Relaxed surfaces of Sc2YbS4 (Pnma)

Miller indices refer to the conventional cell with roughly a = 12.4 Å, b = 3.7 Å, c = 12.6 Å. A slab's termination, or an adsorbate's site, needn't be the most stable one. Unless it was free, the lattice is the bulk crystal's, which may come from another functional.

A (001) slab (16 S, 8 Sc and 4 Yb atoms), relaxed in r2SCAN:
28
Lattice="3.6952 0 0 0 12.3335 0 0 0 27.2048" pbc="T T F"
S 2.771 2.005 7.195
Sc 0.924 0.688 8.393
S 0.924 5.379 8.486
Sc 2.771 3.651 8.941
S 2.771 11.394 8.892
Yb 2.771 7.004 9.592
S 0.924 2.402 10.273
S 0.924 8.712 10.493
Sc 2.771 10.412 11.203
S 2.771 5.898 12.036
S 0.924 11.859 12.19
Yb 2.771 1.575 12.353
Sc 0.924 7.514 12.843
S 2.771 9.163 13.522
S 0.924 3.171 13.683
Sc 2.771 4.819 14.361
Yb 0.924 10.759 14.852
S 2.771 0.475 15.015
S 0.924 6.436 15.169
Sc 0.924 1.921 16.002
S 2.771 3.621 16.711
S 2.771 9.931 16.932
Yb 0.924 5.329 17.613
S 0.924 0.939 18.313
Sc 0.924 8.683 18.264
S 2.771 6.955 18.719
Sc 2.771 11.646 18.812
S 0.924 10.328 20.009

A (001) slab (16 S, 8 Sc and 4 Yb atoms), relaxed in r2SCAN:
28
Lattice="3.6952 0 0 0 12.3335 0 0 0 28.0051" pbc="T T F"
S 2.771 9.661 7.675
Sc 0.924 8.199 8.454
S 2.771 6.374 8.917
S 0.924 0.295 9.407
Yb 0.924 4.678 9.927
Sc 2.771 11.012 9.858
S 0.924 9.273 10.661
S 2.771 2.986 11.002
Sc 0.924 1.223 11.721
Yb 2.771 7.866 12.141
S 0.924 5.836 12.32
S 2.771 11.923 12.451
Sc 2.771 4.331 13.287
S 0.924 2.683 13.985
S 0.924 8.849 14.02
Sc 2.771 10.497 14.718
S 2.771 5.757 15.554
S 0.924 12.002 15.685
Yb 2.771 1.7 15.864
Sc 0.924 7.389 16.284
S 2.771 9.153 17.003
S 0.924 3.106 17.345
Sc 2.771 4.845 18.147
Yb 0.924 10.845 18.078
S 0.924 6.462 18.599
S 2.771 0.208 19.088
Sc 0.924 2.033 19.551
S 2.771 3.494 20.33

A (101) slab (32 S, 16 Sc and 8 Yb atoms), relaxed in r2SCAN:
56
Lattice="3.6952 0 0 0 17.6061 0 0 0 33.3098" pbc="T T F"
S 0.924 17.559 7.722
Sc 2.771 1.6 8.488
S 0.924 3.369 8.485
Yb 2.771 15.711 8.661
S 2.771 12.997 9.006
S 0.924 7.169 9.661
Yb 2.771 5.028 9.822
S 0.924 15.562 10.591
Sc 2.771 8.588 10.716
Sc 0.924 12.968 10.686
S 2.771 0.947 10.958
S 0.924 10.275 11.364
S 0.924 4.367 11.873
Sc 2.771 16.094 12.269
Sc 0.924 1.805 12.525
S 2.771 13.543 12.588
S 2.771 7.576 13.012
Sc 2.771 4.953 13.612
Sc 0.924 9.219 13.809
S 0.924 17.062 13.753
S 2.771 2.47 14.182
S 2.771 10.842 14.517
Yb 0.924 12.947 14.662
S 0.924 5.248 15.338
S 2.771 14.625 15.931
Yb 0.924 2.534 16.27
S 0.924 8.512 16.348
Sc 0.924 16.352 16.305
S 2.771 0.454 16.962
Yb 2.771 6.432 17.039
Sc 2.771 10.221 17.005
S 0.924 11.947 17.379
S 2.771 3.718 17.971
Yb 2.771 13.625 18.648
S 0.924 15.73 18.793
S 0.924 6.496 19.128
Sc 2.771 17.354 19.5
S 2.771 9.511 19.557
Sc 0.924 4.013 19.698
S 0.924 1.39 20.298
S 0.924 13.03 20.722
Sc 2.771 7.161 20.785
Sc 0.924 10.479 21.04
S 2.771 4.6 21.436
S 2.771 16.297 21.946
S 0.924 8.019 22.352
Sc 0.924 0.378 22.594
Sc 2.771 13.605 22.624
S 2.771 11.01 22.719
Yb 0.924 3.938 23.488
S 2.771 1.798 23.648
S 0.924 13.575 24.304
Yb 0.924 10.861 24.649
S 2.771 5.597 24.825
Sc 0.924 7.366 24.822
S 2.771 9.013 25.588

A (102) slab (32 S, 16 Sc and 8 Yb atoms), relaxed in r2SCAN with the first 17 atoms held:
56
Lattice="3.6952 0 0 0 27.6825 0 0 0 26.991" pbc="T T F"
Sc 2.771 2.329 11.835
Sc 0.924 26.637 11.808
Sc 0.924 20.066 12.347
Sc 2.771 23.441 12.375
S 2.771 0.134 13.169
S 0.924 10.167 13.218
S 0.924 14.187 13.278
S 0.924 3.156 13.394
S 0.924 6.6 13.387
Sc 2.771 15.982 13.431
Sc 2.771 8.42 13.465
S 0.924 24.713 13.63
S 0.924 17.746 13.721
Yb 2.771 12.156 13.818
S 2.771 21.199 13.773
Yb 2.771 4.812 14.65
Yb 0.924 0.89 15.13
S 0.924 3.018 7.456
S 0.924 26.77 7.488
S 0.924 19.591 7.848
S 0.924 23.331 7.812
Sc 2.771 25.021 8.01
Sc 2.771 4.709 8.074
Yb 2.771 1.034 8.221
S 0.924 6.434 8.151
Yb 2.771 21.262 8.806
Yb 0.924 17.754 9.643
S 0.924 1.176 10.405
S 2.771 15.763 10.475
S 2.771 4.628 10.596
Yb 0.924 10.241 10.602
S 2.771 12.237 10.6
S 2.771 25.371 10.581
Sc 0.924 6.422 10.657
S 2.771 8.276 10.77
Sc 0.924 14.021 10.822
S 2.771 19.188 10.907
S 0.924 22.233 11.018
S 0.924 12.276 15.881
Yb 0.924 21.256 15.93
S 2.771 8.947 16.09
S 2.771 15.712 16.187
Sc 0.924 17.57 16.201
Sc 0.924 24.937 16.177
S 2.771 26.645 16.339
S 2.771 2.553 16.484
S 0.924 5.769 16.482
S 2.771 19.213 16.75
S 2.771 23.192 16.714
Sc 2.771 13.258 17.143
Sc 0.924 10.08 17.57
Sc 0.924 3.787 17.906
Sc 2.771 6.935 17.986
S 2.771 11.512 18.754
S 0.924 8.174 19.122
S 2.771 4.708 19.284

A (203) slab (48 S, 24 Sc and 12 Yb atoms), relaxed in r2SCAN with the first 28 atoms held:
84
Lattice="3.6952 0 0 0 44.7267 0 0 0 25.1416" pbc="T T F"
S 0.924 4.019 11.124
S 2.771 26.409 11.085
S 0.924 23.272 11.153
S 0.924 29.913 11.382
S 0.924 7.436 11.549
S 0.924 10.997 11.827
Sc 2.771 9.232 11.854
S 2.771 33.332 11.866
Sc 0.924 20.927 12.202
S 0.924 14.978 12.39
Sc 0.924 35.046 12.375
Sc 0.924 27.514 12.49
Yb 0.924 38.89 12.469
Yb 0.924 1.554 12.564
Yb 2.771 5.505 12.578
Yb 2.771 12.895 12.672
Sc 2.771 24.272 12.652
Sc 2.771 16.74 12.766
S 2.771 36.808 12.752
Sc 2.771 30.859 12.939
S 0.924 18.453 13.276
S 2.771 40.789 13.314
Sc 0.924 42.553 13.288
S 2.771 44.349 13.593
S 2.771 21.873 13.759
S 2.771 3.039 14.017
S 2.771 28.513 13.988
S 0.924 25.377 14.057
S 0.924 21.061 7.692
S 0.924 40.236 7.702
S 2.771 43.597 7.761
S 0.924 2.374 7.947
S 0.924 24.803 8.102
S 0.924 28.28 8.221
S 2.771 5.893 8.451
Sc 2.771 26.452 8.513
S 0.924 32.26 8.683
Yb 2.771 22.604 8.847
Sc 0.924 0.079 8.984
S 2.771 9.36 9.041
Sc 0.924 38.277 9.032
Sc 0.924 7.362 9.052
Sc 2.771 41.538 9.059
Yb 0.924 11.347 9.241
Yb 0.924 18.99 9.219
Yb 2.771 30.097 9.226
Sc 2.771 3.298 9.361
Sc 2.771 33.824 9.427
S 2.771 13.359 9.483
S 0.924 35.678 9.676
S 2.771 16.887 9.796
Sc 0.924 15.112 9.93
S 2.771 39.057 10.419
S 2.771 1.006 10.588
S 2.771 20.243 10.661
S 0.924 42.422 10.692
S 2.771 9.364 14.449
S 0.924 31.543 14.481
S 0.924 6.053 14.554
S 0.924 12.729 14.723
Sc 2.771 36.674 15.212
S 0.924 34.898 15.346
S 2.771 16.108 15.466
Sc 0.924 17.961 15.715
S 0.924 38.427 15.658
Sc 0.924 3.761 15.781
Yb 0.924 21.689 15.916
Yb 2.771 32.795 15.923
Yb 2.771 40.439 15.901
Sc 0.924 10.247 16.083
Sc 2.771 13.509 16.11
S 0.924 42.426 16.101
Sc 2.771 44.424 16.09
Sc 2.771 6.98 16.157
Yb 0.924 29.182 16.294
S 2.771 19.526 16.458
Sc 0.924 25.334 16.629
S 0.924 1.166 16.691
S 2.771 23.505 16.921
S 2.771 26.982 17.04
S 2.771 4.684 17.195
S 0.924 8.189 17.381
S 2.771 11.55 17.44
S 2.771 30.725 17.45
